Relaxed structures: Pm-3m ScPt3(100) on Pm-3m CsPbBr3(100)

2 cells of ScPt3(100) on 1 of CsPbBr3(100), with [01-1] along [010]; the film is strained by +4.7% and +4.7% in the plane and −4.7% along its normal. The learned potential PET-MAD placed the film on the substrate, for up to three pairs of terminations. DFT then relaxed up to 6 Å on each side of the interface, with the rest of the substrate held and the rest of the film rigid, and the same atoms of each slab alone.

The interface (12 Br, 4 Cs, 4 Pb, 18 Pt and 6 Sc atoms), relaxed in r2SCAN+rVV10:
44
Lattice="5.8804 0 0 0 5.8804 0 0 0 46.08" pbc="T T F"
Br 2.912 2.928 6.671
Cs 5.874 5.877 7.322
Pb 2.93 2.939 9.567
Br 5.871 2.929 9.765
Br 2.921 5.877 9.761
Cs 0 0 12.64
Br 2.94 2.94 12.64
Br 2.94 0 15.581
Br 0 2.94 15.581
Pb 2.94 2.94 15.581
Cs 0 0 18.521
Br 2.94 2.94 18.521
Br 2.94 0 21.461
Br 0 2.94 21.461
Pb 2.94 2.94 21.461
Cs 0.064 0.031 24.16
Br 2.908 2.937 24.387
Br 3.016 0.027 27.322
Br 0.024 2.881 27.324
Pb 2.963 2.971 27.584
Sc 2.967 0.017 30.054
Sc 0.03 2.961 30.055
Pt 0.035 0.008 30.173
Pt 2.966 2.963 30.254
Pt 1.479 1.47 31.957
Pt 4.458 1.47 31.952
Pt 1.48 4.448 31.965
Pt 4.457 4.449 31.959
Pt 2.969 2.959 33.818
Pt 0.027 0.021 33.876
Sc 2.97 0.021 33.85
Sc 0.027 2.958 33.85
Pt 1.498 1.489 35.699
Pt 4.439 1.49 35.7
Pt 1.499 4.43 35.7
Pt 4.438 4.429 35.699
Pt 0.028 0.017 37.568
Sc 2.972 0.02 37.64
Sc 0.032 2.96 37.64
Pt 2.968 2.957 37.568
Pt 1.501 1.488 39.361
Pt 4.444 1.49 39.361
Pt 1.504 4.431 39.361
Pt 4.441 4.428 39.361

The strained slab of Pm-3m ScPt3(100) alone (18 Pt and 6 Sc atoms), relaxed in r2SCAN+rVV10:
24
Lattice="5.8804 0 0 0 5.8804 0 0 0 22.4" pbc="T T F"
Pt 0.024 0.024 6.649
Sc 2.964 0.023 6.636
Sc 0.024 2.963 6.636
Pt 2.965 2.964 6.649
Pt 1.494 1.494 8.432
Pt 4.434 1.494 8.431
Pt 1.494 4.434 8.431
Pt 4.434 4.434 8.432
Pt 0.024 0.024 10.322
Sc 2.965 0.024 10.336
Sc 0.024 2.964 10.336
Pt 2.964 2.964 10.322
Pt 1.493 1.493 12.179
Pt 4.435 1.494 12.179
Pt 1.495 4.434 12.179
Pt 4.434 4.434 12.179
Pt 0.024 0.021 14.048
Pt 2.964 2.961 14.048
Sc 2.968 0.024 14.12
Sc 0.028 2.964 14.12
Pt 1.497 1.492 15.841
Pt 4.44 1.495 15.841
Pt 1.5 4.435 15.841
Pt 4.437 4.432 15.841

The interface (12 Br, 4 Cs, 4 Pb, 18 Pt and 6 Sc atoms), relaxed in r2SCAN+rVV10:
44
Lattice="5.8804 0 0 0 5.8804 0 0 0 46.08" pbc="T T F"
Br 2.912 2.928 6.8
Cs 5.874 5.877 7.451
Pb 2.93 2.939 9.696
Br 5.871 2.929 9.894
Br 2.921 5.877 9.89
Cs 0 0 12.769
Br 2.94 2.94 12.769
Br 2.94 0 15.71
Br 0 2.94 15.71
Pb 2.94 2.94 15.71
Cs 0 0 18.65
Br 2.94 2.94 18.65
Br 2.94 0 21.59
Br 0 2.94 21.59
Pb 2.94 2.94 21.59
Cs 5.869 5.844 24.372
Br 2.92 2.936 24.515
Br 5.829 2.881 27.028
Br 2.703 5.743 27.521
Pb 2.878 2.822 27.552
Pt 1.181 2.806 29.944
Pt 1.198 5.788 29.913
Pt 4.17 5.781 29.931
Pt 4.182 2.785 30.022
Sc 2.659 1.301 31.72
Sc 5.638 4.303 31.74
Pt 5.63 1.244 31.79
Pt 2.665 4.255 31.763
Pt 1.205 2.771 33.622
Pt 4.152 2.772 33.611
Pt 4.136 5.707 33.643
Pt 1.221 5.707 33.658
Sc 2.675 1.301 35.477
Pt 5.62 1.302 35.489
Pt 2.68 4.242 35.489
Sc 5.615 4.242 35.477
Pt 1.209 2.775 37.406
Pt 4.149 2.772 37.406
Pt 1.209 5.712 37.406
Pt 4.149 5.715 37.406
Pt 5.619 1.303 39.218
Pt 2.679 4.243 39.218
Sc 2.678 1.303 39.254
Sc 5.618 4.243 39.254

The strained slab of Pm-3m ScPt3(100) alone (18 Pt and 6 Sc atoms), relaxed in r2SCAN+rVV10:
24
Lattice="5.8804 0 0 0 5.8804 0 0 0 22.4" pbc="T T F"
Pt 1.212 2.764 6.553
Pt 4.152 2.764 6.553
Pt 1.212 5.705 6.553
Pt 4.152 5.704 6.553
Sc 2.683 1.293 8.302
Sc 5.622 4.234 8.301
Pt 5.622 1.294 8.354
Pt 2.682 4.234 8.354
Pt 1.212 2.764 10.22
Pt 4.152 2.763 10.221
Pt 1.212 5.703 10.22
Pt 4.152 5.705 10.221
Sc 2.678 1.293 12.065
Pt 5.623 1.293 12.078
Pt 2.683 4.234 12.078
Sc 5.619 4.233 12.065
Pt 1.212 2.767 13.995
Pt 4.152 2.764 13.995
Pt 1.212 5.704 13.995
Pt 4.152 5.707 13.995
Sc 2.681 1.295 15.843
Pt 5.622 1.295 15.806
Pt 2.682 4.235 15.806
Sc 5.621 4.235 15.843

The interface (12 Br, 4 Cs, 4 Pb, 18 Pt and 6 Sc atoms), relaxed in r2SCAN+rVV10:
44
Lattice="5.8804 0 0 0 5.8804 0 0 0 46.08" pbc="T T F"
Pb 2.93 2.936 6.945
Br 5.873 2.933 7.311
Br 2.932 5.874 7.311
Br 2.932 2.935 9.774
Cs 5.879 5.877 9.793
Br 2.94 0 12.771
Br 0 2.94 12.771
Pb 2.94 2.94 12.771
Cs 0 0 15.711
Br 2.94 2.94 15.711
Br 2.94 0 18.651
Br 0 2.94 18.651
Pb 2.94 2.94 18.651
Cs 0 0 21.591
Br 2.94 2.94 21.591
Br 2.905 0.013 24.324
Br 5.857 2.93 24.375
Pb 2.913 2.959 24.547
Cs 5.835 5.866 26.783
Br 2.856 3.249 27.531
Pt 1.344 2.827 29.785
Pt 4.338 2.824 29.781
Pt 1.381 5.847 29.894
Pt 4.3 5.846 29.89
Sc 2.84 1.465 31.623
Pt 2.84 4.336 31.632
Sc 5.778 4.35 31.582
Pt 5.778 1.505 31.662
Pt 1.371 2.922 33.523
Pt 4.307 2.92 33.525
Pt 1.369 5.848 33.489
Pt 4.308 5.85 33.489
Sc 2.836 1.44 35.353
Pt 5.781 1.441 35.365
Pt 2.841 4.381 35.365
Sc 5.776 4.38 35.353
Pt 1.369 2.914 37.282
Pt 4.31 2.911 37.282
Pt 1.369 5.851 37.282
Pt 4.31 5.854 37.282
Sc 2.838 1.442 39.13
Pt 5.78 1.442 39.094
Pt 2.84 4.382 39.094
Sc 5.779 4.382 39.13
